Relaxed structures from a DFT study of a Si dangling bond (backed by three N) near the interface of Si3N4 on the polar faces of GaN

They can include metastable forms and reference structures, such as a clean host or a free molecule. Learned potentials proposed many of the starting structures, and made any amorphous part.

A reaction's end (Ga75H24N147Si50), relaxed in r2SCAN:
296
Lattice="11.4786 0 0 -0.4415 11.4701 0 -0.2932 -0.2245 23.9293" pbc="T T T"
H 7.27 10.297 0.022
N 10.167 1.23 0.455
N 0.052 6.627 0.562
N 9.197 4.403 0.707
N 1.694 0.432 0.846
N 7.002 1.968 0.805
N 3.853 2.712 0.841
N 0.774 3.565 0.844
N 6.132 4.979 0.782
N 2.178 8.856 0.833
N 10.547 9.633 0.789
N 4.315 11.088 0.774
N 3.067 5.776 0.873
N 8.311 7.352 0.935
N 5.274 8.077 0.898
N 7.427 10.404 1.014
Ga 8.748 2.498 1.258
Ga 9.24 10.969 1.32
Ga 6.538 0.271 1.442
Ga 3.384 0.897 1.449
Ga 0.411 1.678 1.362
Ga 5.7 3.168 1.419
Ga 10.965 4.875 1.429
Ga 4.759 6.264 1.423
Ga 1.796 7.031 1.374
Ga 10.145 7.837 1.351
Ga 0.848 10.18 1.382
Ga 2.594 4.083 1.466
Ga 7.853 5.558 1.467
Ga 3.927 9.34 1.489
Ga 7.008 8.617 1.559
N 0.361 1.742 3.34
N 8.802 2.505 3.277
N 10.975 4.833 3.349
N 10.111 7.847 3.315
N 9.226 10.938 3.302
N 6.538 0.197 3.4
N 3.48 0.948 3.403
N 5.659 3.261 3.377
N 2.576 4.003 3.41
N 7.879 5.55 3.388
N 4.82 6.319 3.392
N 1.7 7.091 3.359
N 3.915 9.366 3.41
N 0.82 10.123 3.36
N 7.007 8.614 3.465
Ga 1.687 0.45 3.983
Ga 10.097 1.237 3.993
Ga 7.018 1.995 3.96
Ga 3.905 2.733 4.028
Ga 0.809 3.509 4
Ga 9.216 4.268 3.985
Ga 6.107 5.031 4.023
Ga 3.03 5.807 3.985
Ga -0.046 6.604 4.019
Ga 8.356 7.337 4.017
Ga 2.127 8.865 4.02
Ga 10.536 9.648 3.974
Ga 7.461 10.429 4.005
Ga 5.234 8.087 4.058
Ga 4.35 11.159 4.053
N 7.009 1.99 5.933
N 9.216 4.278 5.937
N 10.53 9.65 5.937
N 1.689 0.459 5.958
N 10.094 1.226 5.958
N 3.903 2.745 5.979
N 0.81 3.512 5.956
N 6.116 5.036 5.965
N 3.023 5.808 5.95
N -0.064 6.586 5.966
N 8.344 7.347 5.96
N 5.228 8.099 5.992
N 2.132 8.879 5.97
N 7.455 10.417 5.959
N 4.344 11.162 5.998
Ga 6.561 0.211 6.596
Ga 3.446 0.967 6.617
Ga 0.381 1.732 6.62
Ga 8.764 2.496 6.585
Ga 5.674 3.246 6.59
Ga 2.578 4.027 6.598
Ga 10.981 4.792 6.589
Ga 7.886 5.556 6.564
Ga 4.785 6.303 6.598
Ga 1.714 7.09 6.591
Ga 10.104 7.882 6.599
Ga 7.005 8.628 6.575
Ga 3.895 9.374 6.61
Ga 0.81 10.154 6.618
Ga 9.217 10.914 6.607
N 8.757 2.502 8.539
N 5.665 3.243 8.543
N 10.989 4.796 8.543
N 7.878 5.571 8.502
N 4.786 6.294 8.546
N 1.716 7.095 8.534
N 6.994 8.631 8.52
N 6.545 0.199 8.56
N 3.442 0.971 8.573
N 0.386 1.73 8.595
N 2.574 4.024 8.557
N 10.106 7.91 8.55
N 3.889 9.361 8.55
N 0.815 10.153 8.593
N 9.212 10.913 8.57
Ga 9.202 4.306 9.127
Ga -0.055 6.608 9.132
Ga 8.332 7.36 9.119
Ga 5.231 8.088 9.138
Ga 10.083 1.232 9.192
Ga 6.99 1.984 9.183
Ga 3.894 2.755 9.208
Ga 0.829 3.517 9.232
Ga 6.125 5.024 9.154
Ga 3.01 5.807 9.194
Ga 2.132 8.864 9.223
Ga 7.441 10.401 9.183
Ga 4.314 11.146 9.169
Ga 1.705 0.447 9.281
Ga 10.544 9.685 9.28
N 8.34 7.384 11.036
N 10.055 1.248 11.134
N 9.193 4.348 11.055
N 6.135 4.994 11.107
N 2.999 5.809 11.141
N -0.061 6.644 11.052
N 5.24 8.055 11.075
N 4.269 11.1 11.105
N 6.986 1.969 11.153
N 3.888 2.762 11.164
N 0.818 3.528 11.228
N 2.142 8.839 11.183
N 7.423 10.399 11.153
N 1.714 0.434 11.268
N 10.55 9.749 11.315
Ga 10.962 4.877 11.638
Ga 6.469 0.162 11.702
Ga 8.765 2.57 11.693
Ga 7.864 5.631 11.713
Ga 4.79 6.261 11.701
Ga 10.089 7.903 11.727
Ga 6.992 8.592 11.701
Ga 0.343 1.715 11.848
Ga 5.659 3.226 11.765
Ga 1.67 7.057 11.818
Ga 3.928 9.29 11.751
Ga 3.487 0.971 11.854
Ga 2.589 4.055 11.901
Ga 9.12 11.004 11.859
Ga 0.923 10.109 12.012
H 3.788 1.138 13.444
H 0.193 1.517 13.383
N 6.076 -0.008 13.528
N 8.934 2.954 13.552
N 10.805 5.209 13.571
N 8.083 5.775 13.634
N 4.998 6.107 13.602
N 9.993 7.825 13.624
N 6.975 8.277 13.591
N 1.394 7.131 13.743
N 4.055 8.686 13.749
N 2.913 4.278 13.775
N 9.003 -0.008 13.928
N 5.546 3.143 13.851
H -0.011 4.537 13.994
Si 9.173 4.576 14.046
N 1.551 9.816 13.961
H 6.517 3.39 14.076
Si 8.399 7.426 14.146
H 4.26 9.625 14.129
Si 5.49 7.612 14.201
Si 4.511 4.649 14.325
Si -0.225 6.847 14.272
H 0.427 2.63 14.442
Si 5.549 1.321 14.548
Si 2.377 8.341 14.481
H 9.292 10.957 14.481
Si 6.928 11.184 14.601
Si 8.814 1.703 14.697
N 0.531 3.376 15.135
N 7.223 1.386 15.249
Si 2.14 3.901 15.244
Si 0.86 10.58 15.257
N 1.479 0.788 15.499
N 9.268 4.38 15.725
N 10.638 10.625 15.696
N 3.309 2.707 15.81
N 8.461 7.867 15.848
N 4.631 0.454 15.9
N 10.063 1.83 15.907
N 5.707 7.628 15.924
N 6.547 10.18 15.896
N -0.425 6.788 16.025
N 4.624 4.809 16.057
Si 10.62 3.435 16.178
H 9.364 5.26 16.221
N 2.795 8.038 16.162
Si -0.14 0.789 16.285
Si 2.98 1.147 16.268
N 1.904 5.247 16.375
Si 7.045 8.625 16.435
H 7.802 4.575 16.735
H 6.466 5.567 16.702
Si 4.45 3.304 16.944
Si 9.774 7.599 16.928
Si 4.363 7.916 16.899
N 1.276 10.019 16.897
Si 5.259 10.864 16.924
H 6.373 2.051 17.04
Si 3.384 5.382 17.195
Si 0.47 5.751 17.163
N 7.093 5.044 17.317
Si -0.372 10.198 17.321
N 4.241 9.566 17.523
N 11.058 4.197 17.621
Si 2.5 9.156 17.605
N 5.664 2.386 17.699
H 6.541 4.276 17.711
N 2.582 1.332 17.922
N -0.148 0.327 18.009
N 10.294 8.922 17.966
N 9.326 6.454 18.114
N 4.013 6.678 18.081
N 7.157 8.846 18.124
N 6.842 0.137 18.172
N 3.449 3.98 18.175
H 2.069 0.579 18.354
H 6.453 6.748 18.48
N 0.571 6.752 18.585
Si 7.825 5.967 18.809
Si 2.664 2.703 18.944
Si 7.373 10.382 18.903
N 9.654 2.208 19.139
Si 10.061 3.886 19.08
Si 5.889 1.277 19.155
H 8.643 2.171 19.196
N 2.102 8.837 19.334
Si 10.373 0.684 19.439
Si 10.525 6.512 19.381
N 8.394 4.441 19.451
N 8.986 10.69 19.536
Si 6.552 8.012 19.618
Si 10.112 9.303 19.676
Si 4.275 6.287 19.814
Si 1.587 7.26 19.941
N 4.996 -0.084 19.953
N 1.314 3.012 19.987
N 3.858 2.272 20.085
N 5.434 4.896 20.144
N 10.949 4.984 20.079
N 4.917 7.907 20.235
N 2.558 5.853 20.256
N 6.661 9.694 20.312
N 6.426 2.479 20.361
N 7.56 6.84 20.361
N 9.929 7.779 20.35
N 2.16 0.313 20.515
Si 7.145 4.043 20.508
Si 1.136 4.651 20.617
N -0.011 9.894 20.609
Si 1.736 10.052 20.592
Si 4.91 3.365 20.743
Si 3.797 0.717 20.799
Si 4.836 9.687 20.793
Si 1.144 1.582 21.076
H -0.365 10.704 21.133
N 11.008 0.922 21.164
Si 8.73 7.382 21.517
H 0.181 8.226 21.547
N 0.727 7.366 21.585
N 3.164 9.862 21.669
Si 7.288 10.074 21.905
N 8.372 0.288 22.142
N 7.367 4.289 22.231
N 0.796 4.821 22.33
N 4.525 3.628 22.404
N 9.58 6.021 22.398
N 8.274 8.777 22.366
N 5.556 10.126 22.405
H 7.569 0.817 22.505
N 4.099 0.93 22.473
Si 9.812 1.251 22.513
N 10.132 3.03 22.535
N 1.693 2.29 22.553
H 5.49 6.107 22.569
Si -0.137 6.23 22.666
Si 8.989 4.399 22.862
Si 4.076 10.809 22.947
Si 3.445 2.394 23.049
Si 0.395 3.346 23.05
Si 5.784 4.716 22.966
H 1.94 8.624 23.74
H 10.157 9.388 23.697
H 5.02 7.906 23.807
H 7.964 7.284 23.854

A reaction's end (Ga75H24N147Si50), relaxed in r2SCAN:
296
Lattice="11.4786 0 0 -0.4415 11.4701 0 -0.2932 -0.2245 23.9293" pbc="T T T"
H 7.265 10.306 0.027
N 10.162 1.237 0.46
N 0.047 6.634 0.567
N 9.193 4.41 0.712
N 6.997 1.975 0.811
N 3.848 2.72 0.846
N 0.769 3.572 0.849
N 6.127 4.987 0.788
N 2.173 8.864 0.838
N 10.542 9.64 0.794
N 4.31 11.095 0.779
N 1.689 0.439 0.851
N 3.063 5.783 0.878
N 8.306 7.359 0.94
N 5.269 8.085 0.902
N 7.422 10.412 1.019
Ga 8.743 2.505 1.263
Ga 9.235 10.976 1.325
Ga 6.533 0.279 1.448
Ga 0.406 1.685 1.367
Ga 5.695 3.175 1.424
Ga 10.961 4.883 1.434
Ga 4.754 6.272 1.428
Ga 1.792 7.038 1.379
Ga 10.14 7.844 1.355
Ga 0.843 10.188 1.387
Ga 3.379 0.904 1.454
Ga 2.589 4.091 1.471
Ga 7.848 5.566 1.472
Ga 3.922 9.348 1.494
Ga 7.003 8.624 1.564
N 0.356 1.749 3.345
N 8.797 2.512 3.282
N 10.106 7.854 3.32
N 9.221 10.946 3.307
N 6.533 0.205 3.406
N 3.475 0.955 3.408
N 5.654 3.268 3.382
N 2.571 4.01 3.415
N 10.97 4.84 3.354
N 7.875 5.557 3.393
N 4.815 6.326 3.397
N 1.695 7.098 3.364
N 3.91 9.373 3.415
N 0.815 10.13 3.365
N 7.002 8.621 3.47
Ga 1.682 0.457 3.988
Ga 10.092 1.244 3.998
Ga 7.013 2.003 3.965
Ga 3.9 2.741 4.033
Ga 0.804 3.516 4.005
Ga 9.211 4.276 3.99
Ga 6.102 5.038 4.028
Ga 3.025 5.814 3.99
Ga -0.051 6.611 4.024
Ga 8.351 7.344 4.022
Ga 2.122 8.872 4.025
Ga 10.531 9.655 3.979
Ga 7.456 10.436 4.01
Ga 5.229 8.094 4.062
Ga 4.345 11.166 4.058
N 7.004 1.997 5.938
N 9.211 4.285 5.942
N 10.526 9.658 5.942
N 1.684 0.466 5.963
N 10.089 1.233 5.963
N 3.898 2.752 5.984
N 0.806 3.519 5.961
N 6.111 5.043 5.971
N 3.018 5.815 5.955
N -0.069 6.593 5.971
N 8.34 7.354 5.965
N 5.223 8.106 5.997
N 2.127 8.886 5.975
N 7.45 10.424 5.964
N 4.339 11.169 6.003
Ga 6.556 0.218 6.601
Ga 3.441 0.975 6.622
Ga 0.376 1.74 6.626
Ga 8.76 2.503 6.59
Ga 5.67 3.253 6.595
Ga 2.573 4.034 6.603
Ga 10.976 4.799 6.594
Ga 7.881 5.564 6.569
Ga 4.78 6.311 6.603
Ga 1.709 7.097 6.596
Ga 10.099 7.889 6.605
Ga 7 8.635 6.58
Ga 3.89 9.381 6.615
Ga 0.805 10.161 6.623
Ga 9.212 10.921 6.612
N 8.752 2.51 8.544
N 5.66 3.25 8.548
N 10.984 4.803 8.548
N 7.873 5.578 8.507
N 1.711 7.103 8.539
N 6.989 8.639 8.525
N 6.54 0.206 8.565
N 3.437 0.978 8.578
N 0.381 1.737 8.6
N 2.57 4.032 8.562
N 4.781 6.301 8.551
N 10.101 7.917 8.555
N 3.884 9.368 8.555
N 0.811 10.16 8.598
N 9.207 10.921 8.575
Ga 9.197 4.313 9.132
Ga -0.06 6.615 9.138
Ga 8.327 7.367 9.124
Ga 5.226 8.096 9.143
Ga 10.078 1.239 9.197
Ga 6.985 1.991 9.188
Ga 3.889 2.762 9.213
Ga 0.824 3.524 9.237
Ga 6.121 5.031 9.159
Ga 3.005 5.814 9.199
Ga 2.127 8.871 9.228
Ga 7.436 10.408 9.188
Ga 4.309 11.153 9.174
Ga 1.7 0.454 9.286
Ga 10.539 9.692 9.286
N 8.335 7.391 11.041
N 10.05 1.256 11.139
N 9.188 4.355 11.06
N 6.13 5.001 11.112
N 2.994 5.816 11.146
N -0.066 6.652 11.057
N 5.235 8.062 11.08
N 4.264 11.107 11.11
N 6.981 1.976 11.158
N 3.883 2.769 11.169
N 0.813 3.536 11.233
N 2.137 8.846 11.188
N 7.418 10.406 11.158
N 1.709 0.441 11.274
N 10.545 9.757 11.321
Ga 10.957 4.884 11.643
Ga 6.464 0.169 11.707
Ga 8.76 2.577 11.698
Ga 7.859 5.638 11.718
Ga 4.785 6.269 11.706
Ga 10.084 7.911 11.732
Ga 6.987 8.6 11.706
Ga 5.654 3.233 11.77
Ga 1.665 7.064 11.823
Ga 3.924 9.298 11.756
Ga 3.482 0.978 11.858
Ga 0.338 1.723 11.853
Ga 2.584 4.063 11.906
Ga 9.115 11.011 11.865
Ga 0.918 10.116 12.017
H 3.787 1.146 13.449
H 0.188 1.525 13.388
N 6.071 -0.002 13.533
N 8.928 2.961 13.556
N 10.799 5.216 13.576
N 8.078 5.783 13.639
N 4.993 6.114 13.607
N 9.988 7.832 13.629
N 6.97 8.284 13.596
N 1.389 7.138 13.748
N 2.908 4.285 13.78
N 4.05 8.693 13.755
N 8.998 -0.001 13.933
N 5.542 3.15 13.855
H -0.017 4.544 13.999
N 1.546 9.823 13.966
H 6.512 3.397 14.082
Si 9.167 4.583 14.051
H 4.255 9.631 14.134
Si 8.394 7.433 14.151
Si 5.485 7.619 14.206
Si 4.507 4.656 14.33
Si -0.23 6.854 14.277
H 0.421 2.637 14.447
Si 2.372 8.347 14.486
H 9.287 10.964 14.486
Si 5.543 1.328 14.552
Si 6.923 11.19 14.606
Si 8.809 1.71 14.702
N 0.526 3.384 15.14
Si 2.136 3.908 15.249
N 7.218 1.393 15.254
Si 0.855 10.587 15.262
N 1.474 0.795 15.503
N 9.262 4.387 15.731
N 10.633 10.632 15.701
N 3.305 2.714 15.815
N 4.626 0.461 15.905
N 10.058 1.837 15.911
N 5.702 7.635 15.929
N 8.456 7.874 15.854
N 6.542 10.187 15.902
N -0.429 6.794 16.03
N 4.62 4.816 16.062
Si 10.615 3.442 16.183
H 9.358 5.267 16.226
N 2.79 8.044 16.167
Si -0.145 0.796 16.29
Si 2.975 1.154 16.273
N 1.899 5.253 16.381
Si 7.04 8.632 16.44
H 7.797 4.583 16.739
H 6.461 5.576 16.707
Si 4.446 3.311 16.95
Si 9.769 7.606 16.933
Si 4.358 7.923 16.904
N 1.271 10.027 16.902
Si 5.255 10.871 16.929
H 6.368 2.057 17.044
Si 3.38 5.389 17.201
Si 0.465 5.758 17.168
N 7.088 5.052 17.322
Si -0.378 10.205 17.326
N 4.236 9.572 17.528
N 11.053 4.203 17.627
Si 2.495 9.163 17.61
N 5.659 2.393 17.704
H 6.536 4.284 17.716
N 2.577 1.34 17.927
N -0.153 0.335 18.014
N 10.289 8.929 17.971
N 9.321 6.461 18.119
N 4.009 6.685 18.086
N 7.153 8.853 18.129
N 6.838 0.144 18.177
N 3.445 3.987 18.181
H 2.062 0.587 18.358
H 6.448 6.755 18.485
N 0.566 6.758 18.59
Si 7.82 5.974 18.814
Si 2.66 2.71 18.95
Si 7.369 10.389 18.908
N 9.649 2.215 19.143
Si 10.056 3.893 19.085
Si 5.885 1.284 19.16
H 8.637 2.178 19.209
N 2.097 8.844 19.339
Si 10.369 0.692 19.443
Si 10.52 6.519 19.386
N 8.389 4.448 19.456
N 8.982 10.696 19.541
Si 6.548 8.019 19.623
Si 10.107 9.309 19.68
Si 4.271 6.294 19.819
Si 1.582 7.266 19.946
N 4.992 -0.077 19.958
N 1.31 3.019 19.992
N 3.853 2.279 20.091
N 5.43 4.903 20.149
N 10.944 4.99 20.084
N 4.912 7.914 20.24
N 2.553 5.86 20.262
N 6.656 9.701 20.318
N 6.422 2.486 20.366
N 7.556 6.847 20.366
N 9.924 7.786 20.355
N 2.156 0.32 20.519
Si 7.14 4.051 20.513
Si 1.131 4.658 20.622
N -0.015 9.901 20.611
Si 1.731 10.059 20.596
Si 4.906 3.372 20.748
Si 3.793 0.724 20.804
Si 4.831 9.694 20.798
Si 1.139 1.589 21.081
H -0.369 10.71 21.138
N 11.003 0.929 21.17
Si 8.725 7.389 21.522
N 0.723 7.374 21.59
H 0.177 8.234 21.553
N 3.159 9.87 21.674
Si 7.284 10.081 21.91
N 8.367 0.295 22.147
N 7.362 4.297 22.236
N 0.791 4.828 22.335
N 4.52 3.635 22.409
N 9.575 6.028 22.404
N 8.27 8.784 22.371
N 5.551 10.133 22.41
H 7.564 0.824 22.508
N 4.095 0.937 22.478
Si 9.807 1.258 22.518
N 10.127 3.037 22.539
N 1.688 2.297 22.558
H 5.484 6.114 22.574
Si -0.142 6.237 22.671
Si 8.984 4.406 22.867
Si 5.78 4.723 22.971
Si 4.071 10.816 22.952
Si 3.44 2.401 23.054
Si 0.39 3.353 23.055
H 1.936 8.631 23.745
H 10.151 9.395 23.703
H 5.015 7.914 23.812
H 7.959 7.291 23.859

A reaction's end (Ga75H24N147Si50), relaxed in r2SCAN:
296
Lattice="11.4786 0 0 -0.4415 11.4701 0 -0.2932 -0.2245 23.9293" pbc="T T T"
H 7.269 10.3 0.023
N 10.163 1.229 0.452
N 0.049 6.627 0.563
N 9.191 4.402 0.7
N 1.691 0.431 0.846
N 6.999 1.967 0.806
N 3.848 2.712 0.841
N 0.769 3.565 0.842
N 6.134 4.979 0.775
N 2.175 8.856 0.834
N 10.545 9.633 0.789
N 4.312 11.088 0.775
N 3.064 5.776 0.872
N 8.31 7.353 0.936
N 5.272 8.077 0.896
N 7.424 10.405 1.015
Ga 8.744 2.498 1.255
Ga 9.238 10.97 1.32
Ga 6.535 0.271 1.443
Ga 3.382 0.897 1.449
Ga 0.407 1.678 1.36
Ga 5.697 3.17 1.414
Ga 10.959 4.875 1.426
Ga 4.758 6.263 1.418
Ga 1.794 7.03 1.375
Ga 10.142 7.838 1.352
Ga 0.846 10.18 1.382
Ga 2.59 4.083 1.465
Ga 7.851 5.558 1.465
Ga 3.925 9.339 1.49
Ga 7.005 8.617 1.559
N 0.36 1.742 3.34
N 8.8 2.506 3.275
N 10.973 4.833 3.347
N 10.11 7.847 3.316
N 9.225 10.939 3.302
N 6.537 0.198 3.401
N 3.479 0.948 3.403
N 5.658 3.262 3.375
N 2.575 4.003 3.41
N 7.879 5.55 3.386
N 4.819 6.319 3.389
N 1.699 7.091 3.359
N 3.914 9.366 3.411
N 0.819 10.123 3.361
N 7.006 8.614 3.465
Ga 1.686 0.451 3.983
Ga 10.095 1.238 3.992
Ga 7.017 1.996 3.958
Ga 3.904 2.734 4.027
Ga 0.807 3.51 3.999
Ga 9.215 4.268 3.984
Ga 6.106 5.031 4.022
Ga 3.029 5.807 3.984
Ga -0.047 6.604 4.018
Ga 8.355 7.337 4.017
Ga 2.127 8.865 4.02
Ga 10.535 9.648 3.975
Ga 7.46 10.429 4.005
Ga 5.233 8.086 4.057
Ga 4.349 11.159 4.053
N 7.009 1.991 5.933
N 9.217 4.278 5.937
N 10.531 9.651 5.937
N 1.689 0.46 5.959
N 10.095 1.227 5.958
N 3.904 2.746 5.98
N 0.811 3.513 5.956
N 6.117 5.036 5.965
N 3.024 5.808 5.95
N -0.064 6.586 5.967
N 8.345 7.347 5.96
N 5.228 8.099 5.993
N 2.133 8.879 5.971
N 7.456 10.417 5.96
N 4.345 11.162 5.999
Ga 6.561 0.212 6.596
Ga 3.447 0.968 6.617
Ga 0.382 1.733 6.62
Ga 8.765 2.496 6.585
Ga 5.675 3.247 6.591
Ga 2.579 4.027 6.598
Ga 10.981 4.792 6.59
Ga 7.886 5.557 6.564
Ga 4.786 6.303 6.599
Ga 1.715 7.09 6.592
Ga 10.104 7.882 6.6
Ga 7.005 8.628 6.576
Ga 3.896 9.374 6.61
Ga 0.811 10.155 6.618
Ga 9.218 10.914 6.607
N 8.759 2.504 8.54
N 5.667 3.244 8.545
N 10.992 4.796 8.544
N 7.88 5.571 8.504
N 4.788 6.294 8.548
N 1.719 7.095 8.535
N 6.996 8.632 8.522
N 6.547 0.2 8.56
N 3.445 0.972 8.575
N 0.389 1.731 8.596
N 2.577 4.025 8.559
N 10.108 7.91 8.551
N 3.892 9.362 8.552
N 0.818 10.154 8.593
N 9.214 10.914 8.57
Ga 9.205 4.307 9.128
Ga -0.052 6.608 9.133
Ga 8.334 7.36 9.121
Ga 5.233 8.088 9.139
Ga 10.085 1.233 9.191
Ga 6.993 1.985 9.184
Ga 3.897 2.755 9.211
Ga 0.832 3.517 9.235
Ga 6.128 5.024 9.157
Ga 3.013 5.807 9.198
Ga 2.134 8.865 9.223
Ga 7.443 10.402 9.183
Ga 4.317 11.147 9.17
Ga 1.708 0.447 9.281
Ga 10.546 9.686 9.28
N 8.343 7.383 11.039
N 10.059 1.249 11.133
N 9.197 4.35 11.056
N 6.139 4.995 11.113
N 3.004 5.809 11.146
N -0.057 6.645 11.053
N 5.243 8.054 11.078
N 4.273 11.101 11.107
N 6.99 1.97 11.155
N 3.893 2.763 11.168
N 0.824 3.529 11.233
N 2.145 8.839 11.183
N 7.426 10.401 11.154
N 1.718 0.434 11.268
N 10.553 9.751 11.315
Ga 10.966 4.877 11.64
Ga 6.472 0.164 11.705
Ga 8.77 2.571 11.693
Ga 7.869 5.631 11.719
Ga 4.795 6.261 11.708
Ga 10.094 7.905 11.726
Ga 6.995 8.594 11.7
Ga 0.347 1.715 11.849
Ga 5.663 3.227 11.769
Ga 1.673 7.058 11.819
Ga 3.931 9.291 11.75
Ga 3.49 0.972 11.857
Ga 2.596 4.056 11.91
Ga 9.124 11.005 11.86
Ga 0.927 10.11 12.012
H 3.789 1.14 13.447
H 0.197 1.508 13.383
N 6.083 0 13.532
N 8.945 2.954 13.548
N 10.81 5.21 13.574
N 8.09 5.778 13.645
N 5.006 6.107 13.613
N 10 7.829 13.624
N 6.98 8.281 13.59
N 1.399 7.131 13.744
N 4.059 8.688 13.748
N 2.927 4.278 13.787
N 9.009 -0.004 13.93
N 5.555 3.146 13.86
H -0.005 4.538 13.995
N 1.557 9.816 13.961
H 6.529 3.388 14.081
Si 9.181 4.575 14.056
Si 8.406 7.433 14.14
H 4.261 9.627 14.129
Si 5.493 7.619 14.202
Si 4.524 4.649 14.339
Si -0.22 6.846 14.273
H 0.441 2.62 14.442
Si 2.381 8.341 14.482
H 9.298 10.961 14.482
Si 5.555 1.325 14.556
Si 6.935 11.191 14.604
Si 8.822 1.71 14.7
N 0.541 3.37 15.13
Si 2.149 3.895 15.25
N 7.231 1.392 15.256
Si 0.868 10.579 15.258
N 1.486 0.786 15.502
N 9.272 4.348 15.725
N 10.646 10.619 15.695
N 3.322 2.71 15.824
N 8.459 7.862 15.85
N 4.634 0.451 15.902
N 10.074 1.822 15.91
N 5.707 7.644 15.922
N 6.555 10.19 15.901
N -0.42 6.79 16.024
N 4.633 4.806 16.083
Si 10.633 3.428 16.173
N 2.797 8.038 16.163
Si -0.133 0.781 16.289
Si 2.985 1.148 16.274
H 9.303 5.192 16.283
N 1.902 5.244 16.378
H 7.386 5.893 16.373
Si 7.045 8.636 16.436
H 7.545 4.357 16.895
Si 9.782 7.599 16.927
Si 4.364 7.915 16.901
N 1.282 10.019 16.899
Si 5.261 10.865 16.929
H 6.367 2.038 17.045
Si 4.459 3.298 16.975
H 6.124 5.198 17.028
N 7.143 5.26 17.133
Si 3.373 5.377 17.21
Si 0.465 5.747 17.163
Si -0.367 10.192 17.322
N 4.244 9.565 17.529
N 11.055 4.197 17.618
Si 2.503 9.155 17.61
N 5.662 2.367 17.711
N 2.578 1.332 17.927
N -0.152 0.316 18.012
N 10.297 8.918 17.966
N 9.325 6.458 18.112
N 4.011 6.677 18.084
N 7.155 8.837 18.126
N 6.854 0.132 18.178
N 3.439 3.978 18.188
H 2.068 0.576 18.357
H 6.42 6.738 18.502
N 0.565 6.739 18.592
H 8.679 2.13 18.817
Si 7.809 5.978 18.785
Si 7.375 10.371 18.909
Si 2.647 2.703 18.952
N 9.639 2.203 19.14
Si 10.034 3.886 19.066
Si 5.902 1.272 19.159
N 2.096 8.834 19.336
Si 10.365 0.684 19.441
N 8.34 4.425 19.37
Si 10.515 6.51 19.382
N 8.985 10.682 19.537
Si 6.543 8.006 19.627
Si 10.112 9.3 19.677
Si 4.266 6.282 19.82
Si 1.58 7.256 19.945
N 4.99 -0.079 19.952
N 1.284 3.01 19.979
N 3.817 2.284 20.114
N 5.419 4.895 20.146
N 10.912 4.974 20.08
N 4.908 7.904 20.243
N 2.546 5.848 20.257
N 6.653 9.689 20.314
N 6.399 2.473 20.369
N 7.561 6.834 20.355
N 9.924 7.778 20.35
N 2.153 0.309 20.516
Si 7.124 4.034 20.473
Si 1.11 4.646 20.612
N -0.015 9.891 20.613
Si 1.731 10.05 20.594
Si 4.893 3.364 20.748
Si 3.79 0.721 20.801
Si 4.828 9.687 20.795
Si 1.136 1.582 21.073
H -0.369 10.702 21.135
N 10.998 0.928 21.155
Si 8.725 7.379 21.516
H 0.174 8.226 21.549
N 0.72 7.364 21.586
N 3.159 9.862 21.67
Si 7.282 10.071 21.907
N 8.365 0.283 22.142
N 7.367 4.287 22.204
N 0.781 4.819 22.325
N 4.521 3.631 22.411
N 9.573 6.022 22.4
N 8.266 8.773 22.366
N 5.55 10.126 22.406
H 7.559 0.817 22.487
N 4.092 0.928 22.476
Si 9.802 1.252 22.507
N 1.686 2.291 22.549
N 10.126 3.028 22.533
H 5.5 6.109 22.565
Si -0.145 6.23 22.668
Si 8.982 4.396 22.853
Si 4.071 10.81 22.949
Si 3.44 2.395 23.048
Si 0.387 3.344 23.049
Si 5.79 4.715 22.956
H 1.938 8.624 23.741
H 10.156 9.388 23.698
H 5.018 7.908 23.805
H 7.963 7.285 23.855
